Relaxed structures: FrLiPo

One point defect at a time was put into FrLiPo: Fr vacancy; H interstitial; Cu interstitial. The perfect cell has 24 atoms. In each cell the atoms and the lattice relaxed.

FrLiPo (P4/nmm), relaxed in r2SCAN:
{"group": "P4/nmm", "origin": 2, "cell": {"a": 5.233, "c": 8.662}, "sites": [["Fr", "2c", 0.25, 0.25, 0.3403], ["Li", "2a", 0.25, 0.75, 0], ["Po", "2c", 0.25, 0.25, 0.8285]]}

FrLiPo (P4/nmm), relaxed in r2SCAN+D4:
{"group": "P4/nmm", "origin": 2, "cell": {"a": 5.195, "c": 8.617}, "sites": [["Fr", "2c", 0.25, 0.25, 0.3422], ["Li", "2a", 0.25, 0.75, 0], ["Po", "2c", 0.25, 0.25, 0.828]]}

A neutral Fr vacancy in FrLiPo (P4/nmm), 24-atom cell, relaxed in r2SCAN:
{"group": "I4mm", "cell": {"a": 10.34, "c": 17.386}, "sites": [["Fr", "2a", 0, 0, 0.6701], ["Fr", "4b", 0, 0.5, 0.1711], ["Fr", "8c", 0.2417, 0.2417, 0.3248], ["Li", "8d", 0, 0.237, 0.0026], ["Li", "8d", 0, 0.2525, 0.5023], ["Po", "2a", 0, 0, 0.4233], ["Po", "2a", 0, 0, 0.9052], ["Po", "4b", 0, 0.5, 0.416], ["Po", "8c", 0.2492, 0.2492, 0.0848]]}

A neutral Fr vacancy in FrLiPo (P4/nmm), 24-atom cell, relaxed in PBEsol:
{"group": "I4mm", "cell": {"a": 10.181, "c": 17.009}, "sites": [["Fr", "2a", 0, 0, 0.6699], ["Fr", "4b", 0, 0.5, 0.1699], ["Fr", "8c", 0.2425, 0.2425, 0.3255], ["Li", "8d", 0, 0.237, 0.003], ["Li", "8d", 0, 0.2509, 0.5018], ["Po", "2a", 0, 0, 0.4206], ["Po", "2a", 0, 0, 0.9049], ["Po", "4b", 0, 0.5, 0.4154], ["Po", "8c", 0.2497, 0.2497, 0.0859]]}

A neutral Fr vacancy in FrLiPo (P4/nmm), 24-atom cell, relaxed in r2SCAN+D4:
{"group": "I4mm", "cell": {"a": 10.279, "c": 17.292}, "sites": [["Fr", "2a", 0, 0, 0.6706], ["Fr", "4b", 0, 0.5, 0.1715], ["Fr", "8c", 0.2414, 0.2414, 0.3241], ["Li", "8d", 0, 0.2366, 0.0028], ["Li", "8d", 0, 0.2526, 0.5023], ["Po", "2a", 0, 0, 0.4229], ["Po", "2a", 0, 0, 0.9051], ["Po", "4b", 0, 0.5, 0.4158], ["Po", "8c", 0.2489, 0.2489, 0.0853]]}

A neutral H interstitial in FrLiPo (P4/nmm), 24-atom cell, spin-polarized, relaxed in r2SCAN:
{"group": "I-4m2", "cell": {"a": 10.463, "c": 17.465}, "sites": [["Fr", "8i", 0, 0.2491, 0.6703], ["Fr", "8i", 0, 0.2509, 0.1711], ["H", "2c", 0, 0.5, 0.25], ["Li", "2a", 0, 0, 0], ["Li", "2b", 0, 0, 0.5], ["Li", "4f", 0, 0.5, 0.5003], ["Li", "8g", 0.2485, 0.2485, 0], ["Po", "8i", 0, 0.2486, 0.417], ["Po", "8i", 0, 0.2514, 0.9145]]}

A neutral H interstitial in FrLiPo (P4/nmm), 24-atom cell, spin-polarized, relaxed in PBEsol:
{"group": "I-4m2", "cell": {"a": 10.279, "c": 17.095}, "sites": [["Fr", "8i", 0, 0.2491, 0.67], ["Fr", "8i", 0, 0.252, 0.1709], ["H", "2c", 0, 0.5, 0.25], ["Li", "2a", 0, 0, 0], ["Li", "2b", 0, 0, 0.5], ["Li", "4f", 0, 0.5, 0.0002], ["Li", "8g", 0.2489, 0.2489, 0], ["Po", "8i", 0, 0.2487, 0.4158], ["Po", "8i", 0, 0.2515, 0.9137]]}

A neutral H interstitial in FrLiPo (P4/nmm), 24-atom cell, spin-polarized, relaxed in r2SCAN+D4:
{"group": "I-4m2", "cell": {"a": 10.409, "c": 17.328}, "sites": [["Fr", "8i", 0, 0.2491, 0.6709], ["Fr", "8i", 0, 0.2508, 0.1715], ["H", "2c", 0, 0.5, 0.25], ["Li", "2a", 0, 0, 0], ["Li", "2b", 0, 0, 0.5], ["Li", "4f", 0, 0.5, 0.5002], ["Li", "8g", 0.2486, 0.2486, 0], ["Po", "8i", 0, 0.2487, 0.4167], ["Po", "8i", 0, 0.2514, 0.9144]]}

A neutral Cu interstitial in FrLiPo (P4/nmm), 24-atom cell, spin-polarized, relaxed in r2SCAN:
{"group": "I-4m2", "cell": {"a": 10.573, "c": 17.199}, "sites": [["Cu", "2c", 0, 0.5, 0.25], ["Fr", "8i", 0, 0.2293, 0.1653], ["Fr", "8i", 0, 0.2523, 0.6701], ["Li", "2a", 0, 0, 0], ["Li", "2b", 0, 0, 0.5], ["Li", "4f", 0, 0.5, 0.0072], ["Li", "8g", 0.2467, 0.2467, 0.5], ["Po", "8i", 0, 0.2506, 0.4092], ["Po", "8i", 0, 0.2562, 0.9189]]}

A neutral Cu interstitial in FrLiPo (P4/nmm), 24-atom cell, spin-polarized, relaxed in PBEsol (doubtful):
{"group": "I-4m2", "cell": {"a": 10.4, "c": 16.757}, "sites": [["Cu", "2c", 0, 0.5, 0.25], ["Fr", "8i", 0, 0.2288, 0.1652], ["Fr", "8i", 0, 0.2521, 0.6699], ["Li", "2a", 0, 0, 0], ["Li", "2b", 0, 0, 0.5], ["Li", "4f", 0, 0.5, 0.0075], ["Li", "8g", 0.2466, 0.2466, 0.5], ["Po", "8i", 0, 0.252, 0.4071], ["Po", "8i", 0, 0.2568, 0.918]]}

A neutral Cu interstitial in FrLiPo (P4/nmm), 24-atom cell, spin-polarized, relaxed in r2SCAN+D4:
{"group": "I-4m2", "cell": {"a": 10.512, "c": 17.074}, "sites": [["Cu", "2c", 0, 0.5, 0.25], ["Fr", "8i", 0, 0.2286, 0.1657], ["Fr", "8i", 0, 0.2526, 0.6708], ["Li", "2a", 0, 0, 0], ["Li", "2b", 0, 0, 0.5], ["Li", "4f", 0, 0.5, 0.0078], ["Li", "8g", 0.2463, 0.2463, 0.5], ["Po", "8i", 0, 0.2506, 0.4087], ["Po", "8i", 0, 0.2566, 0.919]]}
